Relaxed surfaces of AlGeFe6 (R-3m)

Miller indices refer to the conventional cell with roughly a = 4.1 Å, c = 20.0 Å. A slab's termination, or an adsorbate's site, needn't be the most stable one. Unless it was free, the lattice is the bulk crystal's, which may come from another functional.

A (11-20) slab with O added as an adsorbate (5 Al, 30 Fe, 5 Ge and 1 O atoms, net moment 67.7 μB), relaxed in RPBE with the first 24 atoms held:
41
Lattice="7.0943 0 0 -2.3668 6.6911 0 0 0 22.3353" pbc="T T F"
Ge 2.364 3.346 5.56
Al 0 0 5.706
Fe 0.044 2.523 5.825
Fe 4.684 4.168 5.825
Fe 2.396 0.861 5.893
Fe 4.804 1.669 5.852
Fe -0.077 5.023 5.852
Fe 2.332 5.83 5.893
Fe 5.895 0.829 7.834
Fe 3.506 2.521 7.797
Fe 1.221 4.17 7.797
Fe -1.167 5.862 7.834
Ge 3.547 0 7.945
Fe 1.132 1.663 7.893
Al -1.183 3.346 7.877
Fe 3.595 5.028 7.893
Al 0 0 9.918
Fe 2.362 0.861 9.918
Fe 4.75 1.684 9.918
Fe 0.006 2.524 9.918
Ge 2.364 3.346 9.918
Fe 4.722 4.167 9.918
Fe -0.023 5.007 9.918
Fe 2.366 5.83 9.918
Ge 3.549 0.003 11.89
Fe 5.879 0.828 12.006
Fe 1.123 1.69 11.956
Fe 3.527 2.502 12.018
Al -1.179 3.352 11.951
Fe 1.21 4.198 12.018
Fe 3.611 5.013 11.96
Fe -1.149 5.876 12.007
Fe 2.281 0.945 13.995
Fe 4.758 1.639 14.026
Fe -0.016 2.567 14.028
Fe 4.769 4.156 14.03
Fe -0.012 5.087 14.029
Fe 2.461 5.779 13.996
Al 0.007 0.017 14.106
Ge 2.377 3.363 14.179
O 3.555 0.017 15.018

A (11-20) slab (5 Al, 30 Fe and 5 Ge atoms, net moment 67.6 μB), relaxed in RPBE with the first 24 atoms held:
40
Lattice="7.0943 0 0 -2.3668 6.6911 0 0 0 22.3353" pbc="T T F"
Ge 2.364 3.346 5.56
Al 0 0 5.706
Fe 0.044 2.523 5.825
Fe 4.684 4.168 5.825
Fe 2.396 0.861 5.893
Fe 4.804 1.669 5.852
Fe -0.077 5.023 5.852
Fe 2.332 5.83 5.893
Fe 5.895 0.829 7.834
Fe 3.506 2.521 7.797
Fe 1.221 4.17 7.797
Fe -1.167 5.862 7.834
Ge 3.547 0 7.945
Fe 1.132 1.663 7.893
Al -1.183 3.346 7.877
Fe 3.595 5.028 7.893
Al 0 0 9.918
Fe 2.362 0.861 9.918
Fe 4.75 1.684 9.918
Fe 0.006 2.524 9.918
Ge 2.364 3.346 9.918
Fe 4.722 4.167 9.918
Fe -0.023 5.007 9.918
Fe 2.366 5.83 9.918
Fe 1.129 1.66 11.943
Fe 3.594 5.022 11.944
Ge 1.179 6.687 11.887
Fe 5.893 0.824 11.998
Fe 3.503 2.516 12.035
Al 5.907 3.341 11.96
Fe 1.218 4.166 12.034
Fe -1.169 5.858 12
Fe 2.385 0.839 13.941
Fe 2.321 5.814 13.944
Fe 4.791 1.649 13.975
Fe 0.03 2.506 14.019
Fe 4.676 4.149 14.02
Fe -0.088 5.001 13.977
Al 4.718 6.673 14.126
Ge 2.356 3.325 14.266
